Relaxed surfaces of HgScIO6 (P-31c)

Miller indices refer to the conventional cell with roughly a = 5.3 Å, c = 9.5 Å. A slab's termination, or an adsorbate's site, needn't be the most stable one. Unless it was free, the lattice is the bulk crystal's, which may come from another functional.

A (0001) slab (8 Hg, 8 I, 48 O and 8 Sc atoms), relaxed in r2SCAN+rVV10:
72
Lattice="5.3457 0 0 0 9.259 0 0 0 33.8894" pbc="T T F"
Hg 0.029 0.042 8.389
O 4.339 1.877 8.708
O 1.767 6.484 8.748
O 4.221 7.494 8.684
O 2.151 9.161 8.672
O 1.499 2.858 8.774
O 4.685 4.491 8.801
I 5.341 3.11 9.8
Sc 0.033 6.105 9.806
I 2.676 7.678 9.797
Sc 2.637 1.599 9.925
O 1.101 7.712 10.833
O 3.442 9.092 10.791
O 0.756 1.69 10.853
O 3.794 2.999 10.903
O 0.736 4.449 10.922
O 3.551 6.422 10.874
Hg 2.689 4.645 12.189
Hg 5.333 9.24 12.271
O 2.01 0.138 13.521
O 4.238 1.644 13.53
O 1.813 2.831 13.515
O 4.646 4.777 13.523
O 1.548 6.293 13.518
O 4.461 7.472 13.529
I 2.678 1.544 14.581
Sc 0.008 3.09 14.56
I 5.342 6.175 14.577
Sc 2.666 7.716 14.6
O 3.366 0.146 15.643
O 1.115 1.646 15.627
O 3.548 2.847 15.628
O 0.697 4.773 15.621
O 3.785 6.269 15.634
O 0.854 7.478 15.635
Hg 2.674 4.616 16.939
Hg 5.345 0.013 16.95
O 4.653 4.483 18.247
O 4.471 1.783 18.262
O 1.558 2.984 18.262
O 1.819 6.411 18.254
O 4.234 7.62 18.255
O 1.976 9.115 18.268
Sc 2.665 1.54 19.329
I 5.34 3.085 19.308
Sc 0.007 6.173 19.29
I 2.677 7.714 19.313
O 0.86 1.798 20.375
O 3.781 2.985 20.359
O 0.663 4.492 20.368
O 3.557 6.416 20.36
O 1.125 7.595 20.371
O 3.372 9.111 20.367
Hg 2.686 4.648 21.618
Hg 5.33 9.244 21.7
O 1.937 0.18 22.967
O 4.224 1.631 22.987
O 1.917 2.94 23.037
O 4.468 7.466 23.016
O 4.577 4.796 23.099
O 1.572 6.176 23.056
Sc 0.035 3.03 23.964
I 2.678 1.519 24.089
I 5.342 6.21 24.093
Sc 2.64 7.784 24.083
O 3.334 0.138 25.088
O 1.174 1.771 25.115
O 0.906 7.405 25.141
O 3.679 2.752 25.181
O 0.522 4.728 25.217
O 3.798 6.394 25.206
Hg 2.644 4.588 25.5

A (0001) slab (12 Hg, 12 I, 72 O and 12 Sc atoms), relaxed in r2SCAN+rVV10 with the first 38 atoms held:
108
Lattice="5.3457 0 0 0 9.259 0 0 0 43.3841" pbc="T T F"
Hg 0 0 16.945
Hg 2.673 4.629 16.945
O 4.479 1.786 18.266
O 1.559 2.985 18.266
O 4.653 4.487 18.266
O 1.806 6.416 18.266
O 4.232 7.615 18.266
O 1.981 9.117 18.266
Sc 2.673 1.543 19.318
I 0 3.086 19.318
Sc 0 6.173 19.318
I 2.673 7.716 19.318
O 0.867 1.786 20.371
O 3.786 2.985 20.371
O 0.692 4.487 20.371
O 3.54 6.416 20.371
O 1.114 7.615 20.371
O 3.365 9.117 20.371
Hg 0 0 21.692
Hg 2.673 4.629 21.692
O 1.981 0.142 23.013
O 4.232 1.644 23.013
O 1.806 2.843 23.013
O 4.653 4.772 23.013
O 1.559 6.274 23.013
O 4.479 7.473 23.013
I 2.673 1.543 24.066
Sc 0 3.086 24.066
I 0 6.173 24.066
Sc 2.673 7.716 24.066
O 3.365 0.142 25.118
O 1.114 1.644 25.118
O 3.54 2.843 25.118
O 0.692 4.772 25.118
O 3.786 6.274 25.118
O 0.867 7.473 25.118
Hg 0 0 26.439
Hg 2.673 4.629 26.439
Hg 0.028 0.042 8.392
O 4.339 1.877 8.711
O 4.22 7.494 8.687
O 2.15 9.16 8.676
O 1.499 2.858 8.777
O 4.685 4.491 8.804
O 1.766 6.483 8.752
I 5.34 3.11 9.803
Sc 0.033 6.104 9.809
I 2.676 7.678 9.8
Sc 2.637 1.599 9.928
O 1.1 7.712 10.837
O 3.441 9.092 10.794
O 0.756 1.69 10.856
O 3.794 2.998 10.906
O 0.735 4.449 10.925
O 3.55 6.422 10.877
Hg 2.688 4.643 12.192
Hg 5.333 9.241 12.274
O 2.01 0.139 13.525
O 4.237 1.645 13.533
O 1.811 2.832 13.518
O 4.646 4.775 13.525
O 1.549 6.292 13.521
O 4.463 7.471 13.532
I 2.678 1.546 14.586
Sc 0.007 3.089 14.566
I 5.342 6.172 14.579
Sc 2.667 7.716 14.601
O 3.366 0.146 15.645
O 1.114 1.645 15.632
O 3.546 2.849 15.633
O 0.696 4.773 15.626
O 3.785 6.27 15.636
O 0.857 7.475 15.637
O 4.653 4.484 27.739
O 1.816 6.414 27.747
O 4.233 7.618 27.748
O 4.473 1.781 27.751
O 1.559 2.985 27.752
O 1.976 9.116 27.758
Sc 2.666 1.541 28.818
I 5.341 3.084 28.798
Sc 0.006 6.172 28.783
I 2.676 7.716 28.805
O 0.862 1.798 29.866
O 3.782 2.985 29.851
O 0.663 4.49 29.859
O 3.556 6.417 29.852
O 1.124 7.597 29.863
O 3.373 9.113 29.859
Hg 2.685 4.647 31.11
Hg 5.33 9.245 31.192
O 1.937 0.181 32.459
O 4.224 1.631 32.478
O 1.917 2.94 32.528
O 1.572 6.177 32.547
O 4.469 7.467 32.507
O 4.577 4.796 32.59
Sc 0.036 3.031 33.456
I 2.678 1.519 33.581
I 5.343 6.211 33.584
Sc 2.64 7.784 33.575
O 3.334 0.138 34.58
O 1.174 1.772 34.607
O 0.906 7.405 34.632
O 3.68 2.753 34.673
O 0.523 4.728 34.708
O 3.798 6.395 34.697
Hg 2.645 4.588 34.992
